Relaxed structures from a DFT study of tricarbonyl(1,3-cyclohexadiene)ruthenium adsorbed on β-Si3N4(0001) with 6.0 F and 6.0 NH per nm²

They can include metastable forms and reference structures, such as a clean host or a free molecule. Learned potentials proposed many of the starting structures, and made any amorphous part.

A slab (C9F9H35N60O3RuSi45), relaxed in r2SCAN+rVV10 with the first 60 atoms held:
162
Lattice="13.1581 0 0 -6.5791 11.3953 0 0 0 29" pbc="T T F"
H 10.907 0.976 5
H 6.859 1.361 5
H 1.971 1.461 5
H 4.328 4.775 5
H 0.28 5.159 5
H 8.55 5.26 5
H -2.251 8.573 5
H 6.859 8.957 5
H 1.971 9.058 5
H 4.546 1.866 5.36
H -0.657 2.727 5.36
H 9.268 3.005 5.359
H -2.033 5.664 5.36
H 5.922 6.525 5.36
H 2.689 6.803 5.359
H 4.546 9.463 5.36
H -0.657 10.323 5.36
H -3.89 10.602 5.359
N 8.772 0 6.197
Si 10.487 0.212 6.197
Si 7.731 1.379 6.197
Si 1.52 2.207 6.197
N -0.203 2.392 6.197
N 4.609 2.426 6.197
N 8.752 2.779 6.197
N 2.193 3.798 6.197
Si 3.908 4.011 6.197
Si 1.152 5.177 6.197
Si 8.099 6.006 6.197
N -1.97 6.225 6.197
N 6.376 6.191 6.197
N 2.173 6.577 6.197
N -4.386 7.597 6.197
Si -2.672 7.809 6.197
Si 7.731 8.975 6.197
Si 1.52 9.804 6.197
N -0.203 9.989 6.197
N 4.609 10.023 6.197
N -4.406 10.375 6.197
N 4.386 0 7.649
N 10.985 1.02 7.649
N 1.97 1.372 7.649
N 6.782 1.406 7.649
Si 5.059 1.591 7.649
Si -1.152 2.42 7.649
Si 9.251 3.586 7.649
N -2.193 3.799 7.649
N 4.406 4.818 7.649
N 0.203 5.205 7.649
N 8.549 5.171 7.649
Si -1.52 5.389 7.649
Si 5.427 6.218 7.649
Si 2.672 7.384 7.649
N 4.386 7.597 7.649
N -2.173 8.617 7.649
N 1.97 8.969 7.649
N 6.782 9.003 7.649
Si 5.059 9.188 7.649
Si -1.152 10.017 7.649
Si -3.908 11.183 7.649
N 8.771 0.001 9.104
Si 10.488 0.202 9.09
Si 7.738 1.387 9.093
Si 1.509 2.212 9.089
N -0.219 2.386 9.103
N 4.621 2.416 9.105
N 8.756 2.795 9.105
N 2.192 3.799 9.103
Si 3.909 4 9.093
Si 1.159 5.185 9.094
Si 8.089 6.008 9.094
N -1.957 6.213 9.105
N 6.361 6.186 9.104
N 2.176 6.593 9.104
N -4.386 7.596 9.105
Si -2.669 7.797 9.093
Si 7.74 8.981 9.092
Si 1.509 9.809 9.092
N -0.22 9.984 9.106
N 4.621 10.014 9.103
N -4.402 10.39 9.104
N 10.952 1.026 10.534
N 1.994 1.398 10.53
N 6.793 1.376 10.538
N 4.37 4.828 10.535
N 0.214 5.175 10.54
N 8.573 5.195 10.538
N -2.207 8.62 10.54
N 1.993 8.996 10.536
N 6.793 8.971 10.537
Si 5.076 1.59 10.573
Si -1.16 2.405 10.571
Si 9.246 3.601 10.573
Si -1.503 5.387 10.574
Si 5.416 6.206 10.568
Si 2.666 7.402 10.569
Si 5.078 9.185 10.568
Si -1.164 10.001 10.572
Si -3.915 11.199 10.571
N 4.385 -0.001 10.676
N -2.19 3.797 10.671
N 4.386 7.599 10.669
N -0.137 2.348 11.946
N 4.613 2.504 11.946
N 6.435 6.157 11.942
N 2.113 6.548 11.945
N -0.144 9.945 11.948
N 4.612 10.096 11.944
N -4.474 10.342 11.947
Si 10.457 0.225 11.971
Si 7.728 1.356 11.983
Si 1.552 2.225 11.971
N 8.697 2.742 11.95
Si 3.886 4.032 11.982
Si 1.152 5.157 11.983
Si 8.121 6.014 11.983
N -1.974 6.288 11.953
Si -2.694 7.819 11.985
Si 7.727 8.945 11.981
Si 1.542 9.813 11.98
N 2.194 3.804 12.126
N 8.771 7.595 12.136
N 2.188 11.394 12.13
H 4.632 1.981 12.814
H -0.589 2.668 12.794
H 9.163 3.016 12.809
H -1.998 5.738 12.806
H 5.965 6.373 12.812
H 2.559 6.827 12.811
H 4.616 9.563 12.805
H -0.61 10.186 12.814
H -4.008 10.605 12.806
F 2.082 1.4 13.229
F 10.909 1.057 13.254
F 6.77 1.328 13.257
F 4.346 4.88 13.251
F 0.208 5.138 13.265
F 8.603 5.199 13.261
F -2.24 8.67 13.256
F 6.768 8.928 13.258
F 2.047 9 13.257
H -0.171 0.338 14.255
O -2.142 3.741 14.358
C -1.459 3.197 15.11
H 2.096 0.09 15.227
C -0.018 0.362 15.328
O 2.412 3.379 15.571
H -5.382 10.033 15.625
H 10.97 0.207 15.732
C -5.32 11.111 15.818
C 1.368 3.014 15.869
C 11.968 0.308 16.143
Ru -0.34 2.322 16.381
C -5.089 11.384 17.311
H 2.447 0.49 17.467
C 12.177 0.563 17.52
C -0.78 3.612 17.719
C 0.38 0.844 17.88
H -5.039 10.443 17.872
H 11.349 0.641 18.213
O -1.015 4.359 18.554
H 0.542 1.2 18.893

A slab (C9F9H35N60O3RuSi45), relaxed in r2SCAN+rVV10 with the first 60 atoms held:
162
Lattice="13.1581 0 0 -6.5791 11.3953 0 0 0 29" pbc="T T F"
H 10.907 0.976 5
H 6.859 1.361 5
H 1.971 1.461 5
H 4.328 4.775 5
H 0.28 5.159 5
H 8.55 5.26 5
H -2.251 8.573 5
H 6.859 8.957 5
H 1.971 9.058 5
H 4.546 1.866 5.36
H -0.657 2.727 5.36
H 9.268 3.005 5.359
H -2.033 5.664 5.36
H 5.922 6.525 5.36
H 2.689 6.803 5.359
H 4.546 9.463 5.36
H -0.657 10.323 5.36
H -3.89 10.602 5.359
N 8.772 0 6.197
Si 10.487 0.212 6.197
Si 7.731 1.379 6.197
Si 1.52 2.207 6.197
N -0.203 2.392 6.197
N 4.609 2.426 6.197
N 8.752 2.779 6.197
N 2.193 3.798 6.197
Si 3.908 4.011 6.197
Si 1.152 5.177 6.197
Si 8.099 6.006 6.197
N -1.97 6.225 6.197
N 6.376 6.191 6.197
N 2.173 6.577 6.197
N -4.386 7.597 6.197
Si -2.672 7.809 6.197
Si 7.731 8.975 6.197
Si 1.52 9.804 6.197
N -0.203 9.989 6.197
N 4.609 10.023 6.197
N -4.406 10.375 6.197
N 4.386 0 7.649
N 10.985 1.02 7.649
N 1.97 1.372 7.649
N 6.782 1.406 7.649
Si 5.059 1.591 7.649
Si -1.152 2.42 7.649
Si 9.251 3.586 7.649
N -2.193 3.799 7.649
N 4.406 4.818 7.649
N 0.203 5.205 7.649
N 8.549 5.171 7.649
Si -1.52 5.389 7.649
Si 5.427 6.218 7.649
Si 2.672 7.384 7.649
N 4.386 7.597 7.649
N -2.173 8.617 7.649
N 1.97 8.969 7.649
N 6.782 9.003 7.649
Si 5.059 9.188 7.649
Si -1.152 10.017 7.649
Si -3.908 11.183 7.649
N 8.772 -0.001 9.105
Si 10.489 0.201 9.093
Si 7.739 1.385 9.092
Si 1.509 2.212 9.092
N -0.219 2.387 9.105
N 4.621 2.417 9.103
N 8.756 2.794 9.104
N 2.192 3.799 9.104
Si 3.909 4.001 9.092
Si 1.16 5.186 9.094
Si 8.088 6.01 9.091
N -1.958 6.214 9.105
N 6.36 6.183 9.104
N 2.177 6.593 9.105
N -4.387 7.597 9.104
Si -2.67 7.799 9.092
Si 7.738 8.983 9.093
Si 1.51 9.806 9.094
N -0.218 9.984 9.104
N 4.622 10.012 9.104
N -4.404 10.392 9.104
N 10.952 1.023 10.539
N 1.994 1.4 10.536
N 6.793 1.376 10.537
N 4.373 4.823 10.537
N 0.215 5.175 10.54
N 8.574 5.197 10.533
N -2.211 8.627 10.535
N 1.991 8.994 10.539
N 6.793 8.973 10.537
Si 5.077 1.589 10.568
Si -1.163 2.403 10.572
Si 9.245 3.602 10.569
Si -1.502 5.388 10.572
Si 5.418 6.203 10.571
Si 2.667 7.4 10.574
Si 5.075 9.185 10.573
Si -1.165 10.005 10.568
Si -3.913 11.201 10.569
N 4.386 0.002 10.666
N -2.192 3.798 10.675
N 4.388 7.595 10.669
N -0.142 2.35 11.947
N 4.609 2.495 11.944
N 8.688 2.744 11.945
N 6.441 6.145 11.946
N -1.968 6.301 11.944
N -0.147 9.957 11.942
N 4.6 10.085 11.95
N -4.463 10.345 11.945
Si 10.463 0.222 11.983
Si 7.727 1.35 11.982
Si 1.544 2.217 11.981
Si 3.882 4.022 11.977
Si 1.152 5.155 11.984
Si 8.128 6.022 11.974
N 2.12 6.541 11.951
Si -2.694 7.83 11.982
Si 7.729 8.957 11.981
Si 1.538 9.814 11.983
N 8.769 -0.001 12.135
N 2.191 3.798 12.134
N -4.387 7.601 12.136
H 4.609 1.96 12.804
H -0.609 2.586 12.814
H 9.167 2.997 12.801
H -1.927 5.783 12.813
H 5.987 6.446 12.801
H 2.586 6.817 12.809
H 4.565 9.532 12.8
H -0.617 10.175 12.812
H -4.027 10.626 12.814
F 8.647 5.195 13.239
F 10.918 1.074 13.253
F 6.77 1.34 13.259
F 2.047 1.401 13.256
F 4.346 4.845 13.263
F 0.189 5.128 13.257
F -2.23 8.668 13.255
F 6.771 8.949 13.251
F 2.015 8.999 13.262
O 4.372 7.61 14.293
H 6.432 4.223 14.497
C 5.149 7.193 15.035
C 6.503 4.424 15.559
H 8.637 4.865 15.576
O -4.627 8.573 15.714
C 7.708 7.806 15.929
H 4.394 4.403 15.954
C 7.735 4.769 16.165
Ru 6.363 6.485 16.307
C 5.365 4.504 16.43
C 7.659 5.14 17.542
H 5.361 2.856 17.792
C 5.465 3.946 17.834
C 5.565 7.252 17.862
H 8.557 5.57 17.975
H 4.624 4.311 18.426
C 6.799 4.334 18.49
H 7.353 3.438 18.793
O 5.095 7.648 18.828
H 6.628 4.91 19.401

A slab (C9F9H35N60O3RuSi45), relaxed in r2SCAN+rVV10 with the first 60 atoms held:
162
Lattice="13.1581 0 0 -6.5791 11.3953 0 0 0 29" pbc="T T F"
H 10.907 0.976 5
H 6.859 1.361 5
H 1.971 1.461 5
H 4.328 4.775 5
H 0.28 5.159 5
H 8.55 5.26 5
H -2.251 8.573 5
H 6.859 8.957 5
H 1.971 9.058 5
H 4.546 1.866 5.36
H -0.657 2.727 5.36
H 9.268 3.005 5.359
H -2.033 5.664 5.36
H 5.922 6.525 5.36
H 2.689 6.803 5.359
H 4.546 9.463 5.36
H -0.657 10.323 5.36
H -3.89 10.602 5.359
N 8.772 0 6.197
Si 10.487 0.212 6.197
Si 7.731 1.379 6.197
Si 1.52 2.207 6.197
N -0.203 2.392 6.197
N 4.609 2.426 6.197
N 8.752 2.779 6.197
N 2.193 3.798 6.197
Si 3.908 4.011 6.197
Si 1.152 5.177 6.197
Si 8.099 6.006 6.197
N -1.97 6.225 6.197
N 6.376 6.191 6.197
N 2.173 6.577 6.197
N -4.386 7.597 6.197
Si -2.672 7.809 6.197
Si 7.731 8.975 6.197
Si 1.52 9.804 6.197
N -0.203 9.989 6.197
N 4.609 10.023 6.197
N -4.406 10.375 6.197
N 4.386 0 7.649
N 10.985 1.02 7.649
N 1.97 1.372 7.649
N 6.782 1.406 7.649
Si 5.059 1.591 7.649
Si -1.152 2.42 7.649
Si 9.251 3.586 7.649
N -2.193 3.799 7.649
N 4.406 4.818 7.649
N 0.203 5.205 7.649
N 8.549 5.171 7.649
Si -1.52 5.389 7.649
Si 5.427 6.218 7.649
Si 2.672 7.384 7.649
N 4.386 7.597 7.649
N -2.173 8.617 7.649
N 1.97 8.969 7.649
N 6.782 9.003 7.649
Si 5.059 9.188 7.649
Si -1.152 10.017 7.649
Si -3.908 11.183 7.649
N 8.771 0 9.105
Si 10.488 0.202 9.09
Si 7.738 1.385 9.093
Si 1.51 2.21 9.094
N -0.218 2.387 9.103
N 4.621 2.416 9.105
N 8.754 2.794 9.104
N 2.193 3.798 9.104
Si 3.909 4 9.093
Si 1.159 5.184 9.093
Si 8.089 6.01 9.092
N -1.958 6.215 9.104
N 6.36 6.185 9.104
N 2.177 6.593 9.104
N -4.386 7.597 9.104
Si -2.669 7.799 9.093
Si 7.739 8.983 9.091
Si 1.509 9.807 9.092
N -0.219 9.983 9.105
N 4.621 10.013 9.104
N -4.404 10.392 9.104
N 10.949 1.031 10.531
N 1.993 1.399 10.538
N 6.791 1.372 10.537
N 4.37 4.827 10.537
N 0.213 5.171 10.536
N 8.575 5.197 10.536
N -2.209 8.625 10.537
N 1.996 8.996 10.537
N 6.792 8.967 10.534
Si 5.074 1.588 10.572
Si -1.161 2.409 10.57
Si 9.245 3.602 10.569
Si -1.503 5.388 10.571
Si 5.417 6.204 10.571
Si 2.665 7.4 10.571
Si 5.077 9.186 10.569
Si -1.164 10.002 10.572
Si -3.917 11.198 10.574
N 4.385 -0.001 10.675
N -2.194 3.799 10.67
N 4.386 7.598 10.676
N -0.144 2.356 11.944
N 4.611 2.5 11.947
N 8.688 2.744 11.944
N 6.44 6.147 11.944
N -1.969 6.296 11.945
N 2.108 6.543 11.945
N -0.141 9.948 11.947
N 4.612 10.102 11.943
N -4.475 10.34 11.946
Si 10.461 0.234 11.971
Si 7.725 1.353 11.981
Si 1.541 2.219 11.984
Si 3.883 4.028 11.982
Si 1.146 5.15 11.983
Si 8.127 6.015 11.981
Si -2.693 7.826 11.984
Si 7.728 8.945 11.978
Si 1.545 9.815 11.981
N 8.771 0.001 12.135
N 2.191 3.799 12.135
N -4.386 7.595 12.134
H 4.619 1.97 12.81
H -0.595 2.623 12.812
H 9.133 3.027 12.808
H -1.927 5.778 12.814
H 5.971 6.373 12.812
H 2.547 6.826 12.812
H 4.617 9.571 12.804
H -0.611 10.177 12.815
H -4.03 10.605 12.818
F 10.912 1.082 13.246
F 6.752 8.904 13.243
F 6.771 1.331 13.259
F 2.042 1.399 13.257
F 4.344 4.873 13.254
F 0.187 5.136 13.254
F 8.621 5.195 13.257
F -2.227 8.665 13.254
F 2.054 9.002 13.258
O -0.385 2.562 15.08
H 5.19 8.956 15.113
O -4.363 10.309 15.078
H 3.705 11.034 15.152
C -0.349 1.536 15.595
C -5.323 10.677 15.588
C 5.009 9.51 16.026
C 4.189 10.663 16.047
Ru 6.26 11.252 16.504
H 6.452 8.455 17.212
H 10.272 0.951 17.281
C 5.697 9.234 17.252
C 4.179 11.375 17.29
C 0.494 0.421 18.133
C 4.95 9.348 18.564
C 4.067 10.605 18.589
H 4.341 8.448 18.706
H 3.017 10.334 18.752
O 0.927 0.72 19.151
H 5.668 9.365 19.386
H 4.346 11.257 19.418

A slab (C9F9H35N60O3RuSi45), relaxed in r2SCAN+rVV10 with the first 60 atoms held:
162
Lattice="13.1581 0 0 -6.5791 11.3953 0 0 0 29" pbc="T T F"
H 10.907 0.976 5
H 6.859 1.361 5
H 1.971 1.461 5
H 4.328 4.775 5
H 0.28 5.159 5
H 8.55 5.26 5
H -2.251 8.573 5
H 6.859 8.957 5
H 1.971 9.058 5
H 4.546 1.866 5.36
H -0.657 2.727 5.36
H 9.268 3.005 5.359
H -2.033 5.664 5.36
H 5.922 6.525 5.36
H 2.689 6.803 5.359
H 4.546 9.463 5.36
H -0.657 10.323 5.36
H -3.89 10.602 5.359
N 8.772 0 6.197
Si 10.487 0.212 6.197
Si 7.731 1.379 6.197
Si 1.52 2.207 6.197
N -0.203 2.392 6.197
N 4.609 2.426 6.197
N 8.752 2.779 6.197
N 2.193 3.798 6.197
Si 3.908 4.011 6.197
Si 1.152 5.177 6.197
Si 8.099 6.006 6.197
N -1.97 6.225 6.197
N 6.376 6.191 6.197
N 2.173 6.577 6.197
N -4.386 7.597 6.197
Si -2.672 7.809 6.197
Si 7.731 8.975 6.197
Si 1.52 9.804 6.197
N -0.203 9.989 6.197
N 4.609 10.023 6.197
N -4.406 10.375 6.197
N 4.386 0 7.649
N 10.985 1.02 7.649
N 1.97 1.372 7.649
N 6.782 1.406 7.649
Si 5.059 1.591 7.649
Si -1.152 2.42 7.649
Si 9.251 3.586 7.649
N -2.193 3.799 7.649
N 4.406 4.818 7.649
N 0.203 5.205 7.649
N 8.549 5.171 7.649
Si -1.52 5.389 7.649
Si 5.427 6.218 7.649
Si 2.672 7.384 7.649
N 4.386 7.597 7.649
N -2.173 8.617 7.649
N 1.97 8.969 7.649
N 6.782 9.003 7.649
Si 5.059 9.188 7.649
Si -1.152 10.017 7.649
Si -3.908 11.183 7.649
N 8.771 0 9.105
Si 10.488 0.202 9.092
Si 7.737 1.386 9.092
Si 1.51 2.21 9.093
N -0.219 2.386 9.103
N 4.622 2.416 9.104
N 8.754 2.795 9.103
N 2.194 3.797 9.104
Si 3.91 3.999 9.093
Si 1.161 5.183 9.092
Si 8.088 6.011 9.092
N -1.959 6.215 9.103
N 6.359 6.185 9.105
N 2.177 6.592 9.105
N -4.387 7.598 9.104
Si -2.67 7.8 9.092
Si 7.738 8.984 9.093
Si 1.509 9.807 9.091
N -0.218 9.983 9.104
N 4.621 10.012 9.105
N -4.404 10.392 9.104
N 10.947 1.029 10.536
N 1.989 1.396 10.539
N 6.792 1.377 10.538
N 4.374 4.821 10.54
N 0.214 5.168 10.533
N 8.573 5.199 10.536
N -2.209 8.625 10.537
N 1.995 8.996 10.535
N 6.794 8.972 10.539
Si 5.073 1.588 10.572
Si -1.165 2.408 10.567
Si 9.246 3.606 10.566
Si -1.501 5.388 10.568
Si 5.416 6.202 10.573
Si 2.663 7.399 10.573
Si 5.077 9.185 10.572
Si -1.164 10.003 10.57
Si -3.915 11.198 10.573
N 4.386 -0.001 10.667
N -2.193 3.8 10.665
N 4.385 7.595 10.676
N -0.15 2.357 11.942
N 8.697 2.748 11.941
N 6.438 6.15 11.947
N -1.966 6.296 11.943
N 2.1 6.543 11.947
N -0.142 9.951 11.945
N 4.61 10.098 11.946
Si 10.464 0.231 11.981
Si 7.73 1.361 11.978
Si 1.536 2.217 11.982
N 4.602 2.488 11.951
Si 3.884 4.02 11.984
Si 1.144 5.145 11.98
Si 8.125 6.017 11.982
Si -2.693 7.822 11.98
Si 7.731 8.951 11.984
Si 1.544 9.817 11.976
N -4.462 10.341 11.95
N 8.77 0.004 12.136
N 2.191 3.796 12.132
N -4.386 7.596 12.134
H 4.552 1.929 12.796
H -0.613 2.608 12.806
H 9.133 3.038 12.807
H -1.899 5.789 12.817
H 5.972 6.39 12.812
H 2.527 6.833 12.818
H 4.644 9.576 12.813
H -0.606 10.211 12.806
H -3.992 10.614 12.807
F 0.177 5.104 13.245
F 2.056 8.998 13.247
F 10.918 1.065 13.263
F 2.01 1.404 13.264
F 6.794 1.362 13.269
F 4.342 4.867 13.256
F 8.62 5.196 13.257
F -2.231 8.649 13.261
F 6.769 8.925 13.256
O 4.35 0.074 14.219
H 8.177 0.035 14.844
C -1.575 10.998 15.042
O 0.107 7.495 15.1
C -0.163 8.501 15.574
H 2.776 9.382 15.589
C 1.473 11.05 15.852
C 2.58 10.143 16.344
Ru -0.52 10.19 16.401
H 3.5 10.733 16.435
H 7.037 1.507 16.513
C 7.377 0.512 16.775
C -2.08 9.694 17.387
H 2.24 8.408 17.612
C 2.216 9.497 17.688
O -2.99 9.377 18.008
C 0.456 11.309 18.012
C 0.839 9.932 18.143
H 2.948 9.768 18.458
H 6.436 0.438 18.747
H 0.45 9.408 19.01
